Relaxed surfaces of COAl2 (Pna21)

Miller indices refer to the conventional cell with roughly a = 5.5 Å, b = 6.3 Å, c = 5.1 Å. A slab's termination, or an adsorbate's site, needn't be the most stable one. Unless it was free, the lattice is the bulk crystal's, which may come from another functional.

A (110) slab (24 Al, 12 C and 12 O atoms), relaxed in r2SCAN with the first 16 atoms held:
48
Lattice="5.0731 0 0 0 8.4002 0 0 0 25.8306" pbc="T T F"
Al 1.935 4.186 11.135
O 5.071 4.149 11.185
O 2.534 2.4 11.556
Al 4.472 2.363 11.607
O 5.071 7.194 12.22
Al 1.935 7.14 12.25
C 2.523 5.34 12.518
Al 4.447 5.393 12.629
Al 1.911 1.794 13.301
C 5.059 1.899 13.365
Al 4.447 0.092 13.614
C 2.523 8.387 13.55
Al 1.911 4.894 14.286
C 5.059 4.946 14.398
O 2.534 3.092 14.696
Al 4.472 3.147 14.665
Al 1.778 0.445 7.126
O 5.066 0.476 7.139
O 2.544 7.254 7.518
Al 4.291 7.406 7.728
O 0.035 3.464 8.216
C 2.536 1.677 8.303
Al 1.809 3.401 8.299
Al 4.449 1.782 8.458
Al 1.904 6.477 9.124
C 5.061 6.54 9.165
C 2.539 4.703 9.378
Al 4.452 4.727 9.416
Al 1.91 1.159 10.149
C 5.044 1.193 10.199
O 2.53 7.766 10.48
Al 4.479 7.799 10.55
O 0.084 7.754 15.096
Al 1.898 7.908 15.312
O 2.556 6.137 15.672
Al 4.47 6.214 15.686
Al 1.797 2.506 16.44
O 5.037 2.735 16.449
C 2.398 0.703 16.741
Al 4.417 4.147 17.528
C 0.044 5.878 17.514
Al 1.927 5.429 17.646
Al 3.835 1.588 17.711
C 2.651 3.612 17.756
Al 1.526 8.367 18.278
Al 4.19 7.174 18.577
O 2.465 6.837 18.673
C 4.892 0.498 18.867

A (100) slab (16 Al, 8 C and 8 O atoms), relaxed in r2SCAN:
32
Lattice="5.0731 0 0 0 6.2586 0 0 0 23.462" pbc="T T F"
C 2.367 5.449 6.671
O 2.354 2.424 7.063
Al 1.593 0.8 7.169
Al 4.108 5.612 7.261
Al 1.78 4.038 7.747
Al 3.927 2.507 7.855
C 4.944 0.904 7.993
O 5.023 3.999 7.997
C 2.748 3.762 9.565
Al 4.661 0.75 9.907
Al 4.646 3.834 10.038
O 2.818 0.68 10.128
Al 2.115 2.266 10.66
Al 2.198 5.324 10.693
O 0.268 5.418 10.693
C 0.217 2.242 10.926
C 2.753 5.371 12.536
Al 4.735 2.195 12.769
O 2.804 2.289 12.769
Al 4.651 5.395 12.802
O 0.281 3.809 13.334
Al 2.109 0.705 13.424
Al 2.125 3.879 13.555
C 0.211 0.632 13.897
O 2.486 0.869 15.465
C 2.407 4.034 15.469
Al 1.391 5.636 15.607
Al 4.316 0.909 15.715
Al 1.572 2.482 16.201
Al 4.13 3.93 16.293
O 4.891 5.553 16.399
C 4.903 2.32 16.791

A (011) slab (48 Al, 24 C and 24 O atoms), relaxed in r2SCAN with the first 36 atoms held:
96
Lattice="8.0564 0 0 0 11.2061 0 0 0 25.743" pbc="T T F"
O 1.437 3.247 10.901
O 5.466 5.158 10.901
O 1.437 8.85 10.901
O 5.466 10.761 10.901
Al 7.113 0.451 11.434
Al 3.085 2.351 11.434
Al 7.113 6.054 11.434
Al 3.085 7.954 11.434
O 2.664 0.445 11.895
O 6.692 2.356 11.895
O 2.664 6.049 11.895
O 6.692 7.959 11.895
Al 0.265 3.233 12.444
Al 4.293 5.171 12.444
Al 0.265 8.837 12.444
Al 4.293 10.774 12.444
C 3.874 3.37 12.861
C 7.903 5.034 12.861
C 3.874 8.973 12.861
C 7.903 10.637 12.861
Al 1.396 0.432 13.362
Al 5.425 2.37 13.362
Al 1.396 6.035 13.362
Al 5.425 7.973 13.362
C 5.103 0.569 13.857
C 1.075 2.233 13.857
C 5.103 6.172 13.857
C 1.075 7.836 13.857
Al 2.635 3.252 14.334
Al 6.663 5.152 14.334
Al 2.635 8.855 14.334
Al 6.663 10.755 14.334
O 6.299 3.247 14.842
O 2.271 5.158 14.842
O 6.299 8.85 14.842
O 2.271 10.761 14.842
O 0.377 5.499 7.03
O 0.377 11.102 7.03
Al 1.625 0.468 8.026
Al 1.625 6.071 8.026
O 5.761 0.497 8.106
O 1.794 2.254 8.145
O 5.761 6.1 8.106
O 1.794 7.857 8.145
Al 5.733 2.244 8.265
Al 7.321 5.193 8.322
Al 5.733 7.847 8.265
Al 7.321 10.796 8.322
Al 3.168 3.219 8.626
Al 3.168 8.822 8.626
C 2.934 5.027 8.95
C 2.934 10.63 8.95
C 6.976 3.43 8.977
C 6.976 9.033 8.977
Al 4.518 0.302 9.408
Al 0.462 2.411 9.398
Al 4.518 5.905 9.408
Al 0.462 8.014 9.398
C 4.331 2.224 9.846
C 4.331 7.827 9.846
C 0.22 0.558 9.862
C 0.22 6.161 9.862
Al 1.72 5.124 10.504
Al 1.72 10.727 10.504
Al 5.82 3.337 10.551
Al 5.82 8.94 10.551
Al 3.871 0.488 15.347
Al 7.886 2.492 15.324
Al 3.871 6.091 15.347
Al 7.886 8.095 15.324
O 3.398 2.241 15.733
O 3.398 7.844 15.733
O 7.4 0.488 15.832
O 7.4 6.092 15.832
Al 0.881 5.248 16.513
Al 0.881 10.851 16.513
C 0.757 3.389 16.78
C 0.757 8.992 16.78
C 4.594 5.246 16.968
C 4.594 10.849 16.968
Al 6.05 0.764 17.188
Al 2.387 2.416 17.217
Al 6.05 6.367 17.188
Al 2.387 8.019 17.217
Al 5.031 3.495 17.69
Al 5.031 9.098 17.69
C 1.576 0.783 17.949
C 1.576 6.386 17.949
Al 3.047 5.188 18.142
Al 3.047 10.791 18.142
Al 0.106 2.195 18.168
Al 0.106 7.798 18.168
C 6.297 2.24 18.282
C 6.297 7.843 18.282
O 3.338 3.404 18.393
O 3.338 9.007 18.393

A (120) slab (32 Al, 16 C and 16 O atoms), relaxed in r2SCAN:
64
Lattice="5.0731 0 0 0 12.8353 0 0 0 23.1553" pbc="T T F"
C 0.004 8.132 6.484
C 5.046 11.593 6.741
Al 4.399 9.832 6.788
Al 1.779 8.152 7.001
O 0.003 4.908 7.07
Al 1.763 11.405 7.113
O 5.046 1.8 7.168
Al 1.765 4.931 7.262
Al 4.359 6.601 7.281
O 2.599 9.83 7.253
Al 1.699 1.732 7.36
O 2.536 0.182 7.811
C 2.524 6.551 7.784
Al 4.473 0.159 7.866
C 2.529 3.301 7.853
Al 4.447 3.404 7.949
C 0.001 0.266 9.732
Al 1.973 6.668 9.663
C 0.008 3.504 9.795
Al 1.943 3.464 9.759
Al 1.908 0.18 9.899
O 0.127 6.63 9.893
O 0.129 9.828 9.982
Al 1.921 9.775 9.999
Al 4.513 1.87 10.59
O 2.591 5.054 10.636
C 2.637 8.164 10.592
C 2.597 11.414 10.596
Al 4.524 11.425 10.573
O 2.562 1.858 10.694
Al 4.549 5.097 10.694
Al 4.558 8.245 10.688
O 0.025 1.823 12.461
Al 2.021 8.27 12.467
Al 2.013 11.418 12.461
O 0.055 11.462 12.52
Al 1.976 1.81 12.566
C 0.061 5.101 12.559
Al 1.987 5.091 12.582
C 0.101 8.351 12.563
O 2.666 6.688 13.173
Al 4.458 6.74 13.156
Al 4.445 3.501 13.256
O 2.664 9.886 13.262
C 2.544 0.176 13.36
Al 4.479 0.216 13.396
C 2.538 3.414 13.424
Al 4.51 9.847 13.492
Al 1.91 0.276 15.207
C 5.066 0.38 15.303
Al 1.937 3.521 15.29
O 5.072 3.498 15.344
C 5.061 9.965 15.371
Al 4.235 1.948 15.796
O 0.063 6.686 15.902
Al 1.823 9.914 15.874
Al 4.302 11.584 15.893
O 2.51 1.881 15.987
Al 4.299 5.11 16.043
O 2.54 11.608 16.085
Al 4.316 8.364 16.155
C 2.51 4.923 16.414
Al 1.862 6.684 16.367
C 2.54 8.383 16.672

A (121) slab (40 Al, 20 C and 20 O atoms), relaxed in r2SCAN with the first 28 atoms held:
80
Lattice="7.5585 0 0 -0.7485 9.7847 0 0 0 25.9514" pbc="T T F"
O 4.485 1.38 10.894
O 2.408 3.835 10.905
C 0.431 6.214 10.94
C 5.913 8.671 10.953
Al 6.316 0.729 11.388
Al 0.083 8.037 11.4
Al 4.239 3.231 11.455
Al 2.16 5.66 11.483
Al 1.098 2.699 11.771
Al 6.61 5.156 11.775
Al 4.534 7.658 11.842
Al 3.175 0.322 11.854
C 2.039 1.475 12.871
O 0.045 3.841 12.917
O 5.527 6.296 12.928
C 3.367 8.803 12.857
O 6.562 0.944 13.31
C 4.584 3.323 13.346
O 0.332 8.274 13.3
C 2.508 5.78 13.359
Al 4.237 5.146 13.805
Al 2.163 7.623 13.793
Al 0.834 0.34 13.861
Al 6.314 2.769 13.888
Al 3.205 2.265 14.181
Al 1.129 4.767 14.248
Al 4.503 9.593 14.176
Al 6.58 7.216 14.259
Al 2.38 6.123 7.379
Al 3.819 2.947 7.612
Al 1.998 9.283 7.635
C 3.277 4.675 8.065
C 1.274 7.425 8.058
O 5.356 2.347 8.238
O -0.675 9.51 8.242
C 2.555 1.618 8.332
C 3.732 8.99 8.537
O 0.24 4.345 8.593
O 5.826 6.691 8.651
Al 1.798 3.533 9.041
Al -0.029 6.176 9.009
Al 5.609 8.521 8.957
Al 4.395 1.01 9.062
Al 0.937 0.773 9.28
Al 4.58 5.572 9.315
Al 6.507 3.258 9.375
Al 2.478 7.914 9.602
C -0.017 1.992 10.403
C 5.416 4.361 10.494
O 3.466 6.659 10.548
O 1.415 9.136 10.595
O 4.122 0.942 15.113
O 2.134 3.382 15.344
C -0.035 5.897 15.295
C 5.456 8.38 15.343
C 1.233 0.439 15.732
O 4.487 5.404 15.68
O 2.457 7.888 15.756
C 6.574 2.844 15.895
Al 3.008 0.029 16.242
Al 6.26 4.703 16.196
Al 0.769 2.176 16.26
Al 4.208 7.247 16.267
Al 3.2 4.301 16.535
Al 1.137 6.828 16.563
Al 6.696 9.232 16.619
Al 5.376 1.91 17.267
C 2.146 5.573 17.6
O 0.05 7.888 17.589
O 6.492 0.389 17.86
C 3.764 0.57 17.938
O 1.258 2.658 18.041
C 4.281 3.575 18.039
Al 0.817 4.365 18.038
O 6.795 5.101 18.107
Al 6.426 6.809 18.233
C 4.616 7.23 18.33
Al 2.991 2.19 18.404
Al 4.362 9.159 18.383
Al 3.774 5.477 18.609

A (110) slab (48 Al, 24 C and 24 O atoms), relaxed in r2SCAN:
96
Lattice="5.0731 0 0 0 16.8005 0 0 0 26.9156" pbc="T T F"
O 5.033 0.377 7.072
Al 1.668 0.293 7.399
O 2.516 15.558 7.501
Al 4.243 15.75 7.749
O 0.066 3.425 8.134
C 2.488 9.917 8.056
C 2.544 1.629 8.281
Al 1.827 3.374 8.261
O 0.002 11.839 8.31
Al 1.778 11.611 8.358
Al 4.438 1.801 8.469
Al 4.244 10.222 8.601
C 0.068 6.593 9.077
Al 4.508 4.841 9.225
Al 1.893 6.353 9.234
Al 1.894 14.741 9.174
C 5.059 14.923 9.171
C 2.623 4.605 9.364
C 2.529 12.999 9.431
Al 4.447 13.079 9.464
Al 1.696 9.137 9.564
Al 1.938 1.15 10.16
C 5.07 1.175 10.182
C 5.04 9.58 10.228
O 2.555 7.666 10.444
Al 4.469 7.761 10.398
O 2.549 16.165 10.522
Al 4.491 16.185 10.543
Al 1.949 4.199 11.135
O 0.058 4.106 11.176
Al 1.983 12.548 11.24
O 0.033 12.576 11.231
O 2.562 2.371 11.519
Al 4.52 2.386 11.577
Al 4.497 10.725 11.665
O 2.675 10.973 11.786
O 0.045 7.166 12.164
Al 1.961 7.165 12.226
O 0.034 15.6 12.214
Al 1.965 15.551 12.309
C 2.575 5.345 12.487
Al 4.507 5.4 12.581
C 2.56 13.796 12.558
Al 4.48 13.74 12.658
Al 1.939 1.807 13.302
C 0.015 1.866 13.331
Al 1.989 10.201 13.302
C 0.075 10.298 13.407
C 2.612 8.389 13.509
C 2.552 0.02 13.585
Al 4.475 0.079 13.614
Al 4.526 8.486 13.614
Al 1.943 4.946 14.257
Al 1.971 13.286 14.335
C 0.024 4.891 14.357
C 0.038 13.342 14.429
Al 4.501 3.135 14.607
O 2.57 3.087 14.702
Al 4.498 11.521 14.689
O 2.582 11.521 14.751
O 0.138 7.714 15.13
Al 1.96 7.961 15.251
Al 1.983 16.3 15.339
O 0.025 16.316 15.397
O 2.569 6.111 15.684
Al 4.519 6.138 15.676
O 2.595 14.581 15.739
Al 4.485 14.488 15.781
O 0.013 2.521 16.393
Al 1.954 2.502 16.372
Al 1.932 10.925 16.517
O 0.019 11.02 16.471
C 2.533 0.711 16.734
C 2.503 9.107 16.687
Al 4.475 0.736 16.755
Al 4.232 9.549 17.352
Al 1.91 5.608 17.452
C 5.066 5.688 17.485
C 0.086 14.081 17.552
C 2.522 3.763 17.744
Al 4.431 3.946 17.741
Al 4.43 12.333 17.682
Al 1.972 13.845 17.69
C 2.605 12.094 17.838
Al 1.707 8.464 18.314
Al 1.901 0.085 18.446
C 0.008 0.257 18.634
O 2.539 6.847 18.606
Al 4.315 7.076 18.558
Al 4.364 15.312 18.655
O 2.603 15.261 18.781
C 5.025 8.769 18.86
Al 1.707 2.936 19.166
O 5.052 3.128 19.415
Al 4.204 1.593 19.516
O 2.497 1.509 19.843
